Relaxed point defects in GaN (P63mc)

Each is one defect in a periodic cell, named by the atoms that it adds and removes. Nearby atoms may have rearranged, and its site needn't be the most stable one. Unless it was free, the lattice is the bulk crystal's, which may come from another functional.

One interstitial Au atom (AuGa36N36, charge +3), loosely relaxed in r2SCAN:
73
Lattice="9.5494 0 0 4.7747 8.27 0 0 0 10.3669" pbc="T T T"
Ga 4.778 4.568 0.009
Ga 9.545 7.348 -0.001
N 9.779 2.264 1.633
Au 9.415 0.424 1.859
N 6.285 1.826 1.941
N 3.195 1.853 1.93
N 7.954 4.558 1.949
N 11.174 4.625 1.947
N 12.699 7.208 1.941
N 4.786 4.505 1.958
N 6.404 7.255 1.95
N 9.521 7.342 1.964
Ga 4.723 0.909 2.599
Ga 6.377 3.637 2.626
Ga 3.174 3.664 2.616
Ga 7.995 6.345 2.634
Ga 11.055 6.378 2.648
Ga 9.567 3.801 2.665
Ga 4.778 6.22 2.707
Ga 1.986 0.783 2.828
Ga 7.39 0.736 2.925
N 4.767 0.908 4.548
N 3.182 3.658 4.551
N 6.361 3.652 4.561
N 9.547 3.657 4.564
N 4.772 6.396 4.596
N 7.957 6.41 4.555
N 11.129 6.423 4.564
N 1.623 0.887 4.65
N 7.897 0.881 4.697
Ga 9.544 1.823 5.193
Ga 4.772 4.552 5.24
Ga 7.94 4.576 5.207
Ga 11.155 4.577 5.204
Ga 9.536 7.346 5.216
Ga 3.214 1.857 5.266
Ga 6.304 1.862 5.294
Ga 6.371 7.292 5.251
Ga 12.728 7.281 5.274
N 9.541 1.825 7.139
N 7.928 4.586 7.128
N 11.152 4.588 7.124
N 9.535 7.343 7.147
N 3.189 1.833 7.176
N 6.339 1.829 7.198
N 4.767 4.566 7.17
N 6.355 7.314 7.167
N 12.727 7.317 7.188
Ga 1.599 0.888 7.735
Ga 9.54 3.704 7.695
Ga 4.759 0.895 7.819
Ga 7.939 0.898 7.753
Ga 3.171 3.668 7.806
Ga 6.36 3.668 7.814
Ga 4.771 6.393 7.803
Ga 7.957 6.409 7.783
Ga 11.113 6.409 7.775
N 9.549 3.788 9.617
N 1.612 0.9 9.682
N 7.97 0.922 9.715
N 7.972 6.423 9.732
N 11.12 6.434 9.72
N 4.777 0.909 9.758
N 3.175 3.673 9.753
N 6.373 3.665 9.758
N 4.78 6.406 9.757
Ga 9.592 1.959 10.055
Ga 3.177 1.832 10.332
Ga 6.375 1.827 10.345
Ga 6.391 7.326 10.301
Ga 12.708 7.314 10.27
Ga 7.959 4.592 10.355
Ga 11.141 4.606 10.352

One interstitial Au atom (AuGa36N36, charge +1), loosely relaxed in r2SCAN:
73
Lattice="9.5494 0 0 4.7747 8.27 0 0 0 10.3669" pbc="T T T"
Ga 4.792 4.581 -0.001
Au 0.436 0.522 1.74
N 8.959 2.209 1.66
N 3.296 1.835 1.942
N 6.277 1.867 1.915
N 11.15 4.546 1.935
N 4.765 4.565 1.944
N 7.936 4.631 1.938
N 6.46 7.155 1.931
N 9.575 7.331 1.946
N 12.674 7.304 1.946
Ga 4.861 0.888 2.584
Ga 7.751 0.941 2.636
Ga 3.195 3.655 2.593
Ga 6.372 3.683 2.572
Ga 9.532 3.718 2.577
Ga 4.745 6.341 2.629
Ga 8.057 6.362 2.625
Ga 11.132 6.37 2.586
Ga 2.28 0.708 2.996
N 4.799 0.9 4.542
N 7.965 0.91 4.548
N 3.217 3.66 4.541
N 6.385 3.667 4.524
N 9.585 3.654 4.519
N 11.16 6.41 4.528
N 4.803 6.419 4.555
N 7.997 6.422 4.561
N 1.701 0.882 4.736
Ga 6.382 1.847 5.195
Ga 9.575 1.823 5.15
Ga 4.802 4.58 5.195
Ga 7.981 4.564 5.16
Ga 11.176 4.58 5.169
Ga 9.591 7.337 5.201
Ga 12.747 7.328 5.168
Ga 3.29 1.882 5.298
Ga 6.393 7.27 5.261
N 6.368 1.833 7.123
N 9.562 1.826 7.102
N 4.791 4.576 7.137
N 7.964 4.582 7.093
N 11.178 4.582 7.106
N 9.577 7.34 7.135
N 12.751 7.322 7.105
N 3.228 1.838 7.193
N 6.385 7.314 7.175
Ga 1.613 0.907 7.725
Ga 7.955 0.89 7.709
Ga 9.569 3.693 7.693
Ga 4.807 0.897 7.803
Ga 3.202 3.675 7.802
Ga 6.387 3.667 7.771
Ga 4.778 6.408 7.776
Ga 7.999 6.403 7.76
Ga 11.164 6.411 7.762
N 7.93 0.891 9.639
N 9.566 3.772 9.618
N 1.594 0.935 9.668
N 4.787 0.905 9.737
N 3.201 3.665 9.745
N 6.389 3.676 9.719
N 4.788 6.418 9.726
N 8.01 6.421 9.695
N 11.162 6.421 9.709
Ga 9.467 1.957 10.118
Ga 3.186 1.818 10.343
Ga 6.382 1.837 10.341
Ga 11.161 4.592 10.347
Ga 6.423 7.309 10.253
Ga 12.732 7.341 10.338
Ga 7.974 4.598 10.361
Ga 9.582 7.341 10.353

One interstitial Au atom (AuGa36N36, charge -1), loosely relaxed in r2SCAN:
73
Lattice="9.5494 0 0 4.7747 8.27 0 0 0 10.3669" pbc="T T T"
Au 0.574 0.318 1.281
N 6.417 1.848 1.923
N 3.246 1.872 1.944
N 4.812 4.631 1.924
N 7.979 4.604 1.931
N 11.137 4.585 1.934
N 9.541 7.348 1.933
N 12.671 7.313 1.954
Ga 4.827 0.917 2.545
Ga 3.211 3.719 2.545
Ga 6.393 3.689 2.574
Ga 11.107 6.409 2.587
Ga 7.918 0.898 2.686
Ga 9.557 3.738 2.667
Ga 4.739 6.405 2.688
Ga 8.02 6.403 2.669
N 9.604 1.875 2.794
N 6.432 7.375 2.797
Ga 1.88 1.085 3.054
N 4.797 0.908 4.492
N 3.187 3.699 4.493
N 6.377 3.681 4.524
N 11.127 6.422 4.528
N 7.872 0.867 4.62
N 9.558 3.788 4.625
N 4.686 6.385 4.622
N 8.059 6.382 4.628
N 1.7 0.982 4.936
Ga 9.503 1.886 5.017
Ga 6.386 7.287 5.015
Ga 6.345 1.849 5.186
Ga 3.343 1.929 5.234
Ga 4.774 4.57 5.185
Ga 7.959 4.593 5.235
Ga 11.163 4.615 5.206
Ga 12.68 7.321 5.198
Ga 9.58 7.358 5.205
N 9.484 1.857 7.028
N 6.355 7.279 7.029
N 3.306 1.905 7.108
N 6.33 1.854 7.112
N 4.773 4.548 7.109
N 12.687 7.322 7.112
N 7.938 4.577 7.162
N 11.16 4.591 7.153
N 9.56 7.366 7.152
Ga 1.628 0.937 7.345
Ga 7.92 0.905 7.637
Ga 4.746 6.4 7.634
Ga 9.546 3.663 7.705
Ga 7.952 6.428 7.7
Ga 4.785 0.924 7.814
Ga 3.194 3.677 7.813
Ga 6.354 3.665 7.781
Ga 11.131 6.424 7.804
N 1.729 1.001 9.242
N 4.705 6.355 9.55
N 7.859 0.895 9.555
N 6.363 3.672 9.728
N 9.54 3.678 9.675
N 7.962 6.417 9.67
N 11.12 6.418 9.741
N 4.774 0.916 9.758
N 3.183 3.674 9.757
Ga 9.577 1.772 9.907
Ga 6.327 7.402 9.894
Ga 3.13 1.806 10.305
Ga 6.381 1.832 10.335
Ga 4.779 4.61 10.334
Ga 7.958 4.593 10.341
Ga 12.751 7.359 10.316
Ga 11.129 4.579 10.355
Ga 9.531 7.345 10.355

One interstitial Au atom (AuGa36N36, atomic moments summing to 0.8 μB), loosely relaxed in r2SCAN:
73
Lattice="9.5494 0 0 4.7747 8.27 0 0 0 10.3669" pbc="T T T"
Ga 6.364 1.828 0.003
Ga 7.984 4.584 0.006
N 9.156 2.037 1.737
N 6.405 6.82 1.739
Au 0.717 0.317 1.851
N 6.296 1.828 1.942
N 3.298 1.914 1.92
N 4.794 4.534 1.911
N 8 4.562 1.949
N 11.151 4.624 1.907
N 12.673 7.298 1.935
N 9.529 7.353 1.937
Ga 3.225 3.76 2.545
Ga 4.755 0.907 2.59
Ga 7.827 0.906 2.592
Ga 6.398 3.661 2.562
Ga 9.58 3.684 2.598
Ga 4.731 6.299 2.599
Ga 7.997 6.38 2.583
Ga 11.095 6.425 2.571
Ga 1.828 1.822 3.142
N 4.801 0.916 4.545
N 7.973 0.921 4.533
N 3.215 3.677 4.542
N 6.379 3.674 4.519
N 4.791 6.424 4.532
N 7.974 6.442 4.526
N 11.145 6.427 4.519
N 9.545 3.693 4.574
N 1.663 0.962 4.821
Ga 12.739 7.345 5.144
Ga 6.385 1.846 5.175
Ga 9.523 1.859 5.241
Ga 4.809 4.592 5.187
Ga 7.951 4.606 5.164
Ga 11.159 4.596 5.172
Ga 6.387 7.344 5.161
Ga 9.565 7.352 5.172
Ga 3.313 1.869 5.326
N 6.364 1.836 7.119
N 4.786 4.576 7.125
N 7.951 4.587 7.1
N 11.16 4.591 7.114
N 6.372 7.326 7.118
N 12.731 7.34 7.083
N 9.563 7.355 7.111
N 9.528 1.839 7.168
N 3.227 1.851 7.215
Ga 1.601 0.909 7.715
Ga 7.935 0.893 7.747
Ga 9.551 3.7 7.73
Ga 4.764 6.42 7.723
Ga 7.982 6.415 7.722
Ga 4.803 0.903 7.807
Ga 3.192 3.69 7.8
Ga 6.381 3.667 7.773
Ga 11.147 6.43 7.751
N 8.025 6.389 9.647
N 1.597 0.897 9.659
N 4.776 0.91 9.736
N 7.92 0.888 9.674
N 3.187 3.672 9.731
N 6.389 3.666 9.721
N 9.567 3.718 9.655
N 4.749 6.402 9.655
N 11.143 6.434 9.693
Ga 9.497 1.883 10.191
Ga 6.409 7.237 10.192
Ga 4.79 4.583 10.339
Ga 11.148 4.605 10.332
Ga 12.729 7.333 10.338
Ga 3.168 1.822 10.351
Ga 9.557 7.344 10.351

One interstitial Au atom (AuGa36N36, charge +2, atomic moments summing to 0.8 μB), loosely relaxed in r2SCAN:
73
Lattice="9.5494 0 0 4.7747 8.27 0 0 0 10.3669" pbc="T T T"
N 8.969 2.281 1.601
Au 9.872 0.567 1.765
N 3.33 1.835 1.931
N 6.388 1.864 1.912
N 4.773 4.549 1.938
N 11.132 4.511 1.929
N 7.913 4.683 1.933
N 6.424 7.25 1.926
N 12.686 7.248 1.941
N 9.586 7.344 1.944
Ga 4.888 0.897 2.583
Ga 3.198 3.653 2.597
Ga 6.381 3.697 2.584
Ga 9.484 3.797 2.621
Ga 4.761 6.31 2.641
Ga 11.114 6.338 2.59
Ga 8.038 6.413 2.625
Ga 7.689 0.79 2.735
Ga 2.254 0.743 2.961
N 4.813 0.905 4.531
N 3.216 3.657 4.538
N 6.389 3.665 4.525
N 9.569 3.653 4.533
N 11.161 6.401 4.525
N 7.965 0.888 4.594
N 4.81 6.412 4.556
N 7.994 6.433 4.555
N 1.694 0.888 4.711
Ga 9.579 1.822 5.168
Ga 6.379 1.855 5.215
Ga 4.803 4.572 5.202
Ga 7.968 4.581 5.175
Ga 11.177 4.571 5.176
Ga 9.595 7.339 5.199
Ga 12.751 7.292 5.198
Ga 3.291 1.875 5.288
Ga 6.394 7.28 5.26
N 6.372 1.832 7.134
N 9.562 1.823 7.116
N 4.794 4.571 7.14
N 7.961 4.59 7.101
N 11.177 4.576 7.105
N 9.58 7.341 7.132
N 12.753 7.306 7.121
N 3.23 1.832 7.186
N 6.385 7.318 7.174
Ga 1.622 0.904 7.724
Ga 7.952 0.875 7.699
Ga 9.565 3.7 7.683
Ga 4.81 0.895 7.801
Ga 3.204 3.671 7.793
Ga 6.389 3.667 7.774
Ga 4.787 6.401 7.779
Ga 8 6.411 7.76
Ga 11.159 6.403 7.763
N 7.938 0.875 9.637
N 9.563 3.773 9.616
N 1.601 0.933 9.682
N 4.799 0.907 9.74
N 3.204 3.664 9.739
N 6.397 3.673 9.723
N 4.798 6.413 9.733
N 8.009 6.433 9.698
N 11.159 6.412 9.711
Ga 9.483 1.941 10.019
Ga 6.422 7.316 10.25
Ga 3.202 1.823 10.331
Ga 6.399 1.833 10.316
Ga 7.973 4.611 10.35
Ga 11.162 4.582 10.333
Ga 9.586 7.343 10.348
Ga 12.733 7.319 10.317
Ga 4.797 4.574 10.357
